Relaxed structures: R-3c LaAlO3(10-14) on R-3m RbLaO2(10-14)

2 cells of LaAlO3(10-14) on 3 of RbLaO2(10-14), with [20-2-1] along [20-2-1]; the film is strained by +4.4% and +3.0% in the plane and −1.5% along its normal. The learned potential PET-MAD placed the film on the substrate, for up to three pairs of terminations. DFT then relaxed up to 6 Å on each side of the interface, with the rest of the substrate held and the rest of the film rigid, and the same atoms of each slab alone.

The interface (28 Al, 49 La, 126 O and 21 Rb atoms), relaxed in r2SCAN+rVV10:
224
Lattice="0 7.7844 0 -11.1671 0 0 0 0 50.4" pbc="T T F"
Rb -11.164 4.903 6.91
Rb -7.441 4.903 6.91
Rb -3.719 4.903 6.91
O -9.307 7.276 7.112
O -5.585 7.276 7.112
O -1.862 7.276 7.112
La -7.446 0.943 7.228
La -3.724 0.943 7.228
La -0.002 0.943 7.228
O -9.306 2.611 7.41
O -5.584 2.611 7.41
O -1.861 2.611 7.41
O -11.164 1.218 9.552
O -7.442 1.218 9.552
O -3.72 1.218 9.552
La -9.309 2.841 9.779
La -5.586 2.841 9.779
La -1.864 2.841 9.779
Rb -9.303 6.656 9.847
Rb -5.58 6.656 9.847
Rb -1.858 6.656 9.847
O -7.444 4.396 10.057
O -3.722 4.396 10.057
O 0 4.396 10.057
O -9.306 2.97 12.27
O -5.583 2.97 12.27
O -1.861 2.97 12.27
Rb -7.445 0.664 12.508
Rb -3.722 0.664 12.508
Rb 0 0.664 12.508
La -7.445 4.557 12.508
La -3.722 4.557 12.508
La 0 4.557 12.508
O -9.306 6.144 12.746
O -5.583 6.144 12.746
O -1.861 6.144 12.746
O -7.445 4.75 14.957
O -3.722 4.75 14.957
O 0 4.75 14.957
Rb -9.306 2.445 15.195
Rb -5.583 2.445 15.195
Rb -1.861 2.445 15.195
La -9.306 6.337 15.195
La -5.583 6.337 15.195
La -1.861 6.337 15.195
O -7.445 0.139 15.433
O -3.722 0.139 15.433
O 0 0.139 15.433
O -9.306 6.53 17.645
O -5.583 6.53 17.645
O -1.861 6.53 17.645
La -7.445 0.332 17.883
La -3.722 0.332 17.883
La 0 0.332 17.883
Rb -7.445 4.224 17.883
Rb -3.722 4.224 17.883
Rb 0 4.224 17.883
O -9.306 1.919 18.121
O -5.583 1.919 18.121
O -1.861 1.919 18.121
O -7.429 0.51 20.31
O -0.003 0.517 20.322
O -3.718 0.489 20.37
La -9.312 2.075 20.549
Rb -9.308 5.97 20.477
La -5.564 2.069 20.633
La -1.867 2.096 20.588
Rb -5.559 6.025 20.631
Rb -1.857 5.978 20.584
O -0.002 3.658 20.794
O -7.404 3.723 20.913
O -3.752 3.688 20.877
O -9.275 2.251 22.915
O -5.62 2.297 23.046
O -1.847 2.284 23.007
O -9.302 5.375 23.126
La -7.554 3.843 23.213
La -11.121 3.885 23.203
Rb -11.129 7.71 23.203
Rb -7.5 7.716 23.243
La -3.676 3.84 23.328
O -1.818 5.301 23.382
Rb -3.47 0.023 23.564
O -5.643 5.399 24.046
O -4.223 3.534 25.712
O -10.114 3.713 25.738
O -1.106 7.635 25.779
O -6.717 7.721 25.79
La -5.55 5.663 26.259
La -5.607 1.812 26.683
La -11.165 5.731 26.686
O -8.48 5.706 26.738
O -8.338 1.83 26.772
La -0.028 1.802 26.755
Al -8.617 3.748 26.839
O -2.853 5.695 26.782
O -2.583 1.777 26.899
Al -2.917 3.728 26.907
Al -8.167 7.64 26.867
Al -2.552 7.613 26.909
O -6.813 3.817 27.657
O -9.917 7.689 27.744
O -4.319 7.711 27.729
O -1.214 3.847 27.776
O -9.591 3.69 28.337
O -3.991 3.672 28.338
O -1.538 7.501 28.373
O -7.183 7.588 28.361
O -5.709 1.801 29.32
O -0.128 1.791 29.334
Al -5.56 3.762 29.346
Al -5.589 7.601 29.342
La -8.333 1.808 29.399
La -2.779 1.788 29.414
Al -11.145 3.754 29.389
O -10.986 5.687 29.38
La -8.361 5.695 29.376
O -5.45 5.681 29.412
La -2.861 5.68 29.394
Al -11.162 7.611 29.404
O -7.134 3.825 30.502
O -1.541 3.838 30.529
O -9.6 7.739 30.526
O -4.02 7.73 30.52
O -9.939 3.611 30.866
O -4.351 3.618 30.858
O -6.786 7.534 30.867
O -1.196 7.531 30.882
La -11.164 1.782 32.014
O -8.17 1.783 32.014
La -5.58 1.782 32.014
O -2.586 1.783 32.014
Al -8.365 3.729 32.013
Al -2.782 3.729 32.013
La -11.149 5.675 32.013
O -8.562 5.675 32.013
La -5.566 5.675 32.013
O -2.978 5.675 32.013
Al -8.365 7.621 32.014
Al -2.782 7.621 32.014
O -6.871 3.862 33.236
O -1.288 3.862 33.236
O -9.858 7.755 33.238
O -4.275 7.755 33.238
O -9.663 3.589 33.422
O -4.08 3.589 33.422
O -7.066 7.479 33.421
O -1.482 7.479 33.421
La -8.358 1.776 34.644
O -5.77 1.776 34.644
La -2.774 1.776 34.644
O -0.186 1.776 34.644
Al -11.157 3.722 34.645
Al -5.573 3.722 34.645
O -10.961 5.668 34.645
La -8.372 5.667 34.645
O -5.378 5.668 34.645
La -2.789 5.667 34.645
Al -11.157 7.614 34.644
Al -5.574 7.614 34.644
O -7.067 3.856 35.869
O -1.483 3.856 35.869
O -9.663 7.747 35.867
O -4.08 7.747 35.867
O -9.858 3.58 36.052
O -4.274 3.58 36.052
O -6.871 7.474 36.053
O -1.288 7.474 36.053
La -11.164 1.767 37.275
O -8.17 1.768 37.276
La -5.58 1.767 37.275
O -2.586 1.768 37.276
Al -8.365 3.714 37.275
Al -2.782 3.714 37.275
La -11.149 5.661 37.275
O -8.562 5.66 37.275
La -5.566 5.661 37.275
O -2.978 5.66 37.275
Al -8.365 7.607 37.275
Al -2.782 7.607 37.275
O -6.785 3.817 38.417
O -1.201 3.817 38.417
O -9.948 7.709 38.414
O -4.365 7.709 38.414
O -9.609 3.602 38.753
O -4.025 3.602 38.753
O -7.122 7.495 38.752
O -1.538 7.495 38.752
La -8.344 1.767 39.901
O -5.721 1.757 39.933
La -2.761 1.767 39.901
O -0.138 1.757 39.933
Al -11.162 3.707 39.909
Al -5.578 3.707 39.909
O -11.008 5.647 39.933
O -5.425 5.647 39.933
La -8.385 5.658 39.901
La -2.801 5.658 39.901
Al -11.152 7.6 39.908
Al -5.568 7.6 39.908
O -7.145 3.787 40.935
O -1.561 3.787 40.935
O -9.585 7.679 40.931
O -4.002 7.679 40.931
O -9.893 3.607 41.53
O -4.309 3.607 41.53
O -6.834 7.499 41.525
O -1.25 7.499 41.525
Al -8.132 3.717 42.443
Al -2.548 3.717 42.443
Al -8.596 7.608 42.441
Al -3.013 7.608 42.441
O -8.232 1.739 42.503
O -2.648 1.739 42.503
O -8.495 5.635 42.504
O -2.912 5.635 42.504
La -5.623 1.74 42.598
La -0.04 1.74 42.598
La -11.105 5.635 42.597
La -5.521 5.635 42.597
O -6.647 3.752 43.501
O -1.063 3.752 43.501
O -10.084 7.644 43.494
O -4.5 7.644 43.494

The strained slab of R-3c LaAlO3(10-14) alone (28 Al, 28 La and 84 O atoms), relaxed in r2SCAN+rVV10:
140
Lattice="0 7.7844 0 -11.1671 0 0 0 0 30.72" pbc="T T F"
O -10.072 3.691 6.505
O -4.489 3.691 6.505
O -6.637 7.582 6.504
O -1.054 7.583 6.504
La -5.599 1.798 7.393
La -0.015 1.798 7.393
La -11.111 5.69 7.393
La -5.527 5.69 7.393
O -8.247 1.794 7.494
O -2.664 1.794 7.494
O -8.46 5.685 7.494
O -2.875 5.685 7.494
Al -8.59 3.719 7.557
Al -3.006 3.719 7.557
Al -8.118 7.611 7.557
Al -2.535 7.611 7.557
O -6.817 3.808 8.467
O -1.234 3.807 8.467
O -9.89 7.701 8.466
O -4.306 7.7 8.465
O -9.567 3.652 9.067
O -3.984 3.653 9.067
O -7.14 7.544 9.067
O -1.556 7.545 9.067
La -8.332 1.78 10.1
O -5.704 1.781 10.058
La -2.749 1.781 10.1
O -0.12 1.781 10.059
Al -11.139 3.723 10.089
Al -5.556 3.724 10.089
O -11.004 5.674 10.058
La -8.375 5.673 10.1
O -5.42 5.674 10.059
La -2.792 5.673 10.1
Al -11.152 7.616 10.089
Al -5.569 7.616 10.089
O -7.115 3.825 11.24
O -1.532 3.825 11.24
O -9.593 7.718 11.24
O -4.009 7.718 11.24
O -9.936 3.614 11.581
O -4.352 3.613 11.581
O -6.772 7.506 11.581
O -1.189 7.505 11.581
La -11.153 1.77 12.728
O -8.158 1.77 12.728
La -5.569 1.77 12.728
O -2.575 1.77 12.728
Al -8.354 3.716 12.728
Al -2.77 3.716 12.728
La -11.138 5.663 12.728
O -8.55 5.663 12.728
La -5.554 5.663 12.728
O -2.967 5.663 12.728
Al -8.354 7.609 12.728
Al -2.77 7.609 12.728
O -6.86 3.85 13.951
O -1.276 3.85 13.951
O -9.847 7.743 13.952
O -4.263 7.743 13.952
O -9.652 3.577 14.137
O -4.068 3.577 14.137
O -7.055 7.467 14.136
O -1.471 7.467 14.136
La -8.346 1.764 15.359
O -5.758 1.763 15.359
La -2.763 1.764 15.359
O -0.175 1.763 15.359
Al -11.145 3.709 15.359
Al -5.562 3.709 15.359
O -10.95 5.655 15.359
La -8.361 5.654 15.359
O -5.367 5.655 15.359
La -2.777 5.654 15.359
Al -11.146 7.601 15.359
Al -5.562 7.601 15.359
O -7.055 3.843 16.583
O -1.472 3.843 16.583
O -9.652 7.734 16.582
O -4.068 7.734 16.582
O -9.846 3.567 16.767
O -4.263 3.567 16.767
O -6.86 7.461 16.767
O -1.276 7.461 16.767
La -11.153 1.755 17.99
O -8.158 1.756 17.99
La -5.569 1.755 17.99
O -2.575 1.756 17.99
Al -8.354 3.702 17.99
Al -2.77 3.702 17.99
La -11.138 5.648 17.99
O -8.55 5.648 17.99
La -5.554 5.648 17.99
O -2.967 5.648 17.99
Al -8.354 7.594 17.99
Al -2.77 7.594 17.99
O -6.773 3.804 19.132
O -1.19 3.804 19.132
O -9.937 7.697 19.129
O -4.353 7.697 19.129
O -9.597 3.59 19.468
O -4.014 3.59 19.468
O -7.11 7.482 19.467
O -1.526 7.482 19.467
O -5.71 1.745 20.648
O -0.126 1.745 20.648
La -8.333 1.755 20.616
La -2.749 1.755 20.616
Al -11.15 3.694 20.623
Al -5.566 3.694 20.623
O -10.997 5.635 20.648
La -8.373 5.646 20.616
O -5.413 5.635 20.648
La -2.79 5.646 20.616
Al -11.14 7.587 20.622
Al -5.557 7.587 20.622
O -7.133 3.774 21.65
O -1.55 3.774 21.65
O -9.574 7.667 21.646
O -3.99 7.667 21.646
O -9.882 3.595 22.245
O -4.298 3.595 22.245
O -6.822 7.487 22.239
O -1.239 7.487 22.239
O -8.22 1.726 23.218
O -2.636 1.726 23.218
Al -8.12 3.705 23.158
Al -2.537 3.705 23.158
O -8.484 5.622 23.219
O -2.9 5.622 23.219
Al -8.585 7.596 23.155
Al -3.001 7.596 23.155
La -5.612 1.728 23.313
La -0.028 1.728 23.313
La -11.093 5.623 23.312
La -5.51 5.623 23.312
O -6.635 3.74 24.215
O -1.052 3.74 24.215
O -10.072 7.632 24.209
O -4.489 7.632 24.209

The interface (28 Al, 49 La, 126 O and 21 Rb atoms), relaxed in r2SCAN+rVV10:
224
Lattice="0 7.7844 0 -11.1671 0 0 0 0 50.4" pbc="T T F"
Rb -11.164 4.903 6.853
Rb -7.441 4.903 6.853
Rb -3.719 4.903 6.853
O -9.307 7.276 7.055
O -5.585 7.276 7.055
O -1.862 7.276 7.055
La -7.446 0.943 7.17
La -3.724 0.943 7.17
La -0.002 0.943 7.17
O -9.306 2.611 7.353
O -5.584 2.611 7.353
O -1.861 2.611 7.353
O -11.164 1.218 9.495
O -7.442 1.218 9.495
O -3.72 1.218 9.495
La -9.309 2.841 9.721
La -5.586 2.841 9.721
La -1.864 2.841 9.721
Rb -9.303 6.656 9.789
Rb -5.58 6.656 9.789
Rb -1.858 6.656 9.789
O -7.444 4.396 10
O -3.722 4.396 10
O 0 4.396 10
O -9.306 2.97 12.212
O -5.583 2.97 12.212
O -1.861 2.97 12.212
Rb -7.445 0.664 12.45
Rb -3.722 0.664 12.45
Rb 0 0.664 12.45
La -7.445 4.557 12.45
La -3.722 4.557 12.45
La 0 4.557 12.45
O -9.306 6.144 12.688
O -5.583 6.144 12.688
O -1.861 6.144 12.688
O -7.445 4.75 14.9
O -3.722 4.75 14.9
O 0 4.75 14.9
Rb -9.306 2.445 15.138
Rb -5.583 2.445 15.138
Rb -1.861 2.445 15.138
La -9.306 6.337 15.138
La -5.583 6.337 15.138
La -1.861 6.337 15.138
O -7.445 0.139 15.376
O -3.722 0.139 15.376
O 0 0.139 15.376
O -9.306 6.53 17.587
O -5.583 6.53 17.587
O -1.861 6.53 17.587
La -7.445 0.332 17.825
La -3.722 0.332 17.825
La 0 0.332 17.825
Rb -7.445 4.224 17.825
Rb -3.722 4.224 17.825
Rb 0 4.224 17.825
O -9.306 1.919 18.063
O -5.583 1.919 18.063
O -1.861 1.919 18.063
O -7.432 0.521 20.266
O -3.719 0.496 20.288
O -0.031 0.519 20.261
Rb -9.31 5.97 20.428
La -9.32 2.079 20.483
La -5.572 2.086 20.544
Rb -1.852 6.005 20.508
La -1.876 2.12 20.558
Rb -5.613 6.049 20.627
O -7.404 3.715 20.786
O -0.046 3.665 20.765
O -3.736 3.757 20.94
O -9.245 2.225 22.823
O -5.581 2.288 22.918
O -1.917 2.3 22.985
O -9.293 5.314 23.027
La -7.538 3.859 23.105
Rb -11.088 7.668 23.165
La -11.06 3.763 23.256
La -3.782 3.72 23.397
Rb -3.678 7.767 23.38
Rb -7.621 0.008 23.51
O -5.796 5.384 23.922
O -1.465 5.287 24.326
O -4.54 3.439 25.64
O -10.384 3.478 25.628
O -10.392 7.64 25.748
O -4.749 7.685 25.789
La -5.73 5.564 26.233
La -0.439 5.569 26.367
O -8.481 1.68 26.703
O -2.862 1.643 26.846
La -0.344 1.647 26.846
Al -8.991 3.597 26.838
O -9.026 5.543 26.81
La -5.957 1.662 26.855
Al -3.307 3.528 26.933
O -3.412 5.593 26.893
Al -8.969 7.499 26.881
Al -3.344 7.562 26.958
O -7.244 7.346 27.724
O -7.326 3.768 27.842
O -1.651 7.331 27.813
O -1.732 3.783 27.892
O -10.133 3.386 28.208
O -4.553 3.398 28.214
O -10.025 7.703 28.331
O -4.455 7.711 28.362
La -8.779 5.531 29.326
O -6.276 1.659 29.361
O -0.682 1.662 29.38
Al -0.404 3.649 29.381
Al -6.001 3.66 29.361
La -3.225 5.545 29.38
O -5.807 5.564 29.442
O -0.205 5.559 29.443
Al -6.021 7.462 29.375
Al -0.424 7.465 29.386
La -8.772 1.689 29.465
La -3.189 1.682 29.505
O -7.569 7.365 30.537
O -1.983 7.365 30.561
O -10.199 3.454 30.716
O -4.62 3.462 30.716
O -7.418 3.753 30.673
O -1.832 3.754 30.689
O -10.377 7.66 30.869
O -4.796 7.655 30.875
O -8.617 1.672 32.028
La -6.028 1.673 32.028
O -3.033 1.672 32.028
La -0.444 1.673 32.028
Al -8.812 3.618 32.028
Al -3.229 3.618 32.028
O -9.009 5.564 32.027
La -6.013 5.564 32.028
O -3.425 5.564 32.027
La -0.43 5.564 32.028
Al -8.812 7.511 32.028
Al -3.229 7.511 32.028
O -10.306 3.484 33.252
O -4.722 3.484 33.252
O -7.319 7.377 33.25
O -1.735 7.377 33.25
O -7.513 3.76 33.435
O -1.93 3.76 33.435
O -10.11 7.65 33.436
O -4.527 7.65 33.436
La -8.805 1.679 34.658
O -6.217 1.679 34.658
La -3.221 1.679 34.658
O -0.634 1.679 34.658
Al -6.021 3.626 34.658
Al -0.437 3.626 34.658
La -8.819 5.572 34.659
O -5.825 5.572 34.659
La -3.236 5.572 34.659
O -0.242 5.572 34.659
Al -6.021 7.517 34.659
Al -0.437 7.517 34.659
O -10.11 3.493 35.881
O -4.527 3.493 35.881
O -7.514 7.383 35.883
O -1.93 7.383 35.883
O -7.319 3.765 36.067
O -1.735 3.765 36.067
O -10.305 7.659 36.066
O -4.721 7.659 36.066
O -8.617 1.687 37.29
La -6.028 1.688 37.29
O -3.033 1.687 37.29
La -0.444 1.688 37.29
Al -8.812 3.633 37.29
Al -3.229 3.633 37.29
O -9.009 5.579 37.289
La -6.013 5.579 37.289
O -3.425 5.579 37.289
La -0.43 5.579 37.289
Al -8.812 7.525 37.289
Al -3.229 7.525 37.289
O -10.389 3.514 38.435
O -4.805 3.514 38.435
O -7.414 7.392 38.617
O -1.83 7.392 38.617
O -10.215 7.66 38.582
O -4.632 7.66 38.582
O -7.561 3.771 38.755
O -1.978 3.771 38.755
La -8.759 1.662 39.875
O -6.245 1.696 39.917
La -3.175 1.662 39.875
O -0.662 1.696 39.917
Al -6.019 3.635 39.925
Al -0.435 3.635 39.925
La -8.763 5.61 39.949
La -3.179 5.61 39.949
Al -6.004 7.532 39.927
Al -0.421 7.532 39.927
O -5.855 5.58 39.955
O -0.271 5.58 39.955
O -10.042 3.483 40.97
O -4.459 3.483 40.97
O -10.135 7.707 41.067
O -4.551 7.707 41.067
O -7.361 7.428 41.408
O -1.778 7.428 41.408
O -7.283 3.744 41.526
O -1.7 3.744 41.526
Al -8.961 3.585 42.429
Al -3.378 3.585 42.429
O -8.953 5.601 42.453
O -3.369 5.601 42.453
Al -8.994 7.575 42.46
Al -3.411 7.575 42.46
O -8.608 1.68 42.567
La -5.904 1.686 42.584
O -3.025 1.68 42.567
La -0.321 1.686 42.584
La -5.803 5.58 42.657
La -0.22 5.58 42.657
O -10.444 3.591 43.51
O -4.861 3.591 43.51
O -10.472 7.577 43.573
O -4.889 7.577 43.573

The strained slab of R-3c LaAlO3(10-14) alone (28 Al, 28 La and 84 O atoms), relaxed in r2SCAN+rVV10:
140
Lattice="0 7.7844 0 -11.1671 0 0 0 0 32" pbc="T T F"
O -10.503 3.544 7.087
O -4.92 3.544 7.087
O -10.489 7.537 7.151
O -4.905 7.537 7.151
La -5.861 5.535 7.991
La -0.278 5.535 7.99
La -5.969 1.649 8.067
La -0.385 1.649 8.067
O -8.63 1.654 8.09
O -3.047 1.655 8.09
Al -9.036 3.545 8.192
Al -3.453 3.545 8.191
O -8.983 5.532 8.191
O -3.398 5.532 8.191
Al -9.009 7.533 8.222
Al -3.425 7.533 8.222
O -7.318 7.372 9.132
O -1.734 7.372 9.132
O -7.387 3.706 9.222
O -1.803 3.706 9.221
O -10.162 3.419 9.588
O -4.578 3.42 9.588
O -10.075 7.644 9.684
O -4.492 7.643 9.684
O -6.284 1.644 10.725
O -0.701 1.644 10.725
Al -6.033 3.592 10.726
Al -0.45 3.592 10.726
La -8.799 5.518 10.703
O -5.879 5.544 10.694
La -3.216 5.517 10.703
O -0.295 5.544 10.693
Al -6.054 7.488 10.728
Al -0.471 7.488 10.728
La -8.803 1.668 10.783
La -3.22 1.668 10.783
O -7.595 7.35 11.898
O -2.012 7.35 11.898
O -7.447 3.736 12.028
O -1.864 3.736 12.028
O -10.248 3.457 12.071
O -4.664 3.457 12.071
O -10.418 7.616 12.214
O -4.835 7.617 12.213
O -8.65 1.653 13.37
La -6.061 1.654 13.37
O -3.067 1.653 13.37
La -0.478 1.654 13.37
Al -8.846 3.599 13.37
Al -3.262 3.599 13.37
O -9.042 5.545 13.369
La -6.047 5.545 13.37
O -3.459 5.545 13.369
La -0.463 5.545 13.37
Al -8.846 7.491 13.37
Al -3.262 7.491 13.37
O -10.339 3.465 14.594
O -4.755 3.465 14.594
O -7.352 7.358 14.592
O -1.768 7.358 14.592
O -7.547 3.741 14.777
O -1.963 3.741 14.777
O -10.144 7.631 14.778
O -4.56 7.631 14.778
La -8.838 1.66 16.001
O -6.251 1.66 16
La -3.255 1.66 16.001
O -0.667 1.66 16
Al -6.054 3.607 16.001
Al -0.471 3.607 16.001
La -8.853 5.553 16.001
O -5.859 5.553 16.001
La -3.269 5.553 16.001
O -0.275 5.553 16.001
Al -6.054 7.498 16.001
Al -0.47 7.498 16.001
O -10.144 3.473 17.224
O -4.56 3.473 17.224
O -7.547 7.364 17.225
O -1.964 7.364 17.225
O -7.352 3.746 17.409
O -1.768 3.746 17.409
O -10.338 7.64 17.408
O -4.755 7.64 17.408
O -8.65 1.668 18.632
La -6.061 1.669 18.632
O -3.067 1.668 18.632
La -0.478 1.669 18.632
Al -8.846 3.614 18.632
Al -3.262 3.614 18.632
O -9.042 5.56 18.631
La -6.047 5.559 18.632
O -3.459 5.56 18.631
La -0.463 5.559 18.632
Al -8.846 7.506 18.632
Al -3.262 7.506 18.632
O -10.422 3.495 19.777
O -4.838 3.495 19.777
O -10.249 7.641 19.924
O -4.665 7.641 19.924
O -7.447 7.373 19.959
O -1.863 7.373 19.959
O -7.595 3.752 20.097
O -2.011 3.752 20.097
La -8.792 1.643 21.217
La -3.209 1.643 21.217
O -6.279 1.677 21.259
O -0.695 1.677 21.259
Al -6.052 3.616 21.267
Al -0.469 3.616 21.267
La -8.796 5.591 21.291
O -5.888 5.56 21.297
La -3.213 5.591 21.291
O -0.304 5.56 21.297
Al -6.038 7.513 21.27
Al -0.454 7.513 21.27
O -10.076 3.464 22.312
O -4.492 3.464 22.312
O -10.168 7.688 22.409
O -4.585 7.688 22.409
O -7.395 7.409 22.75
O -1.811 7.409 22.75
O -7.317 3.725 22.868
O -1.733 3.725 22.868
Al -8.995 3.566 23.771
Al -3.411 3.566 23.771
O -8.986 5.582 23.795
O -3.402 5.582 23.795
Al -9.027 7.556 23.802
Al -3.444 7.556 23.802
O -8.642 1.661 23.909
La -5.938 1.667 23.926
O -3.058 1.661 23.909
La -0.354 1.667 23.926
La -5.837 5.561 23.999
La -0.253 5.561 23.999
O -10.478 3.572 24.852
O -4.894 3.572 24.852
O -10.506 7.558 24.915
O -4.922 7.558 24.915

The interface (28 Al, 49 La, 126 O and 21 Rb atoms), relaxed in r2SCAN+rVV10:
224
Lattice="0 7.7844 0 -11.1671 0 0 0 0 50.4" pbc="T T F"
Rb -11.164 4.903 6.872
Rb -7.441 4.903 6.872
Rb -3.719 4.903 6.872
O -9.307 7.276 7.074
O -5.585 7.276 7.074
O -1.862 7.276 7.074
La -7.446 0.943 7.19
La -3.724 0.943 7.19
La -0.002 0.943 7.19
O -9.306 2.611 7.372
O -5.584 2.611 7.372
O -1.861 2.611 7.372
O -11.164 1.218 9.514
O -7.442 1.218 9.514
O -3.72 1.218 9.514
La -9.309 2.841 9.741
La -5.586 2.841 9.741
La -1.864 2.841 9.741
Rb -9.303 6.656 9.808
Rb -5.58 6.656 9.808
Rb -1.858 6.656 9.808
O -7.444 4.396 10.019
O -3.722 4.396 10.019
O 0 4.396 10.019
O -9.306 2.97 12.231
O -5.583 2.97 12.231
O -1.861 2.97 12.231
Rb -7.445 0.664 12.469
Rb -3.722 0.664 12.469
Rb 0 0.664 12.469
La -7.445 4.557 12.469
La -3.722 4.557 12.469
La 0 4.557 12.469
O -9.306 6.144 12.707
O -5.583 6.144 12.707
O -1.861 6.144 12.707
O -7.445 4.75 14.919
O -3.722 4.75 14.919
O 0 4.75 14.919
Rb -9.306 2.445 15.157
Rb -5.583 2.445 15.157
Rb -1.861 2.445 15.157
La -9.306 6.337 15.157
La -5.583 6.337 15.157
La -1.861 6.337 15.157
O -7.445 0.139 15.395
O -3.722 0.139 15.395
O 0 0.139 15.395
O -9.306 6.53 17.607
O -5.583 6.53 17.607
O -1.861 6.53 17.607
La -7.445 0.332 17.845
La -3.722 0.332 17.845
La 0 0.332 17.845
Rb -7.445 4.224 17.845
Rb -3.722 4.224 17.845
Rb 0 4.224 17.845
O -9.306 1.919 18.083
O -5.583 1.919 18.083
O -1.861 1.919 18.083
O -11.153 0.509 20.272
O -7.443 0.49 20.332
O -3.729 0.516 20.287
Rb -1.871 5.965 20.438
La -1.873 2.07 20.512
La -9.288 2.074 20.589
La -5.593 2.097 20.551
Rb -9.287 6.03 20.587
Rb -5.577 5.981 20.556
O -7.474 3.696 20.839
O -3.729 3.652 20.76
O -11.133 3.725 20.866
O -1.829 2.252 22.882
O -9.34 2.307 22.988
O -5.587 2.288 22.976
O -1.863 5.369 23.087
La -0.112 3.844 23.162
La -3.682 3.876 23.177
Rb -3.695 7.697 23.188
Rb -0.062 7.721 23.211
La -7.404 3.847 23.291
O -5.546 5.301 23.359
Rb -7.218 0.039 23.52
O -9.396 5.416 24.02
O -7.986 3.568 25.674
O -2.74 3.692 25.708
O -4.858 7.626 25.762
O -10.46 7.755 25.77
La -9.394 5.596 26.229
La -9.242 1.73 26.71
La -3.823 5.616 26.699
O -0.859 5.61 26.667
O -6.613 1.659 26.85
La -3.748 1.688 26.767
O -1.185 1.713 26.784
Al -1.237 3.687 26.811
O -6.382 5.605 26.811
Al -0.751 7.586 26.842
Al -6.693 3.673 26.891
Al -6.31 7.555 26.892
O -10.635 3.571 27.715
O -5.026 3.577 27.819
O -8.068 7.448 27.775
O -2.49 7.425 27.797
O -7.8 3.749 28.278
O -2.237 3.821 28.271
O -10.925 7.644 28.314
O -5.275 7.632 28.328
O -9.177 1.722 29.325
O -3.557 1.722 29.346
Al -9.377 7.534 29.347
La -6.572 1.716 29.426
La -0.951 1.736 29.401
Al -9.297 3.703 29.358
Al -3.713 3.69 29.4
O -9.511 5.609 29.442
La -6.581 5.621 29.393
O -3.947 5.608 29.394
La -0.91 5.622 29.373
Al -3.78 7.546 29.409
O -10.778 3.536 30.62
O -5.184 3.53 30.649
O -2.299 7.435 30.636
O -7.877 7.456 30.623
O -7.985 3.79 30.755
O -2.401 3.802 30.758
O -10.661 7.721 30.768
O -5.073 7.723 30.783
La -9.325 1.727 32.023
O -6.737 1.727 32.022
La -3.741 1.727 32.023
O -1.153 1.727 32.022
Al -6.54 3.673 32.023
Al -0.957 3.673 32.023
La -9.339 5.618 32.023
O -6.345 5.619 32.023
La -3.756 5.618 32.023
O -0.761 5.619 32.023
Al -6.54 7.565 32.023
Al -0.957 7.565 32.023
O -8.033 3.807 33.247
O -2.45 3.807 33.247
O -10.63 7.698 33.245
O -5.046 7.698 33.245
O -10.825 3.531 33.43
O -5.241 3.531 33.43
O -7.838 7.425 33.431
O -2.255 7.425 33.431
O -9.137 1.719 34.654
La -6.547 1.718 34.654
O -3.553 1.719 34.654
La -0.964 1.718 34.654
Al -9.332 3.665 34.654
Al -3.749 3.665 34.654
O -9.528 5.612 34.653
La -6.533 5.612 34.654
O -3.945 5.612 34.653
La -0.949 5.612 34.654
Al -9.332 7.558 34.654
Al -3.748 7.558 34.654
O -7.838 3.798 35.877
O -2.255 3.798 35.877
O -10.825 7.692 35.878
O -5.242 7.692 35.878
O -10.63 3.525 36.062
O -5.046 3.525 36.062
O -8.033 7.416 36.061
O -2.449 7.416 36.061
La -9.325 1.712 37.285
O -6.737 1.712 37.284
La -3.741 1.712 37.285
O -1.153 1.712 37.284
Al -6.54 3.658 37.285
Al -0.957 3.658 37.285
La -9.339 5.603 37.285
O -6.345 5.604 37.285
La -3.756 5.603 37.285
O -0.761 5.604 37.285
Al -6.54 7.55 37.285
Al -0.957 7.55 37.285
O -10.659 3.522 38.532
O -5.076 3.522 38.532
O -8.004 7.417 38.533
O -2.421 7.417 38.533
O -7.891 3.788 38.659
O -2.308 3.788 38.659
O -10.773 7.681 38.658
O -5.189 7.681 38.658
O -9.146 1.72 39.94
La -6.545 1.702 39.916
O -3.563 1.72 39.94
La -0.961 1.702 39.916
Al -9.362 3.659 39.921
Al -3.779 3.659 39.921
O -9.516 5.612 39.938
La -6.535 5.594 39.917
O -3.933 5.612 39.938
La -0.952 5.594 39.917
Al -9.302 7.551 39.92
Al -3.718 7.551 39.92
O -10.874 3.555 41.002
O -5.291 3.555 41.002
O -7.79 7.445 41.002
O -2.206 7.445 41.002
O -8.041 3.784 41.498
O -2.458 3.784 41.498
O -10.624 7.675 41.496
O -5.04 7.675 41.496
O -6.69 1.739 42.543
O -1.107 1.739 42.543
Al -6.292 3.653 42.482
Al -0.709 3.653 42.482
O -6.39 5.631 42.545
O -0.806 5.631 42.545
Al -6.785 7.545 42.482
Al -1.202 7.545 42.482
La -9.279 1.745 42.609
La -3.695 1.745 42.609
La -9.38 5.639 42.608
La -3.796 5.639 42.608
O -10.385 3.612 43.538
O -4.802 3.612 43.538
O -8.281 7.506 43.536
O -2.697 7.506 43.536
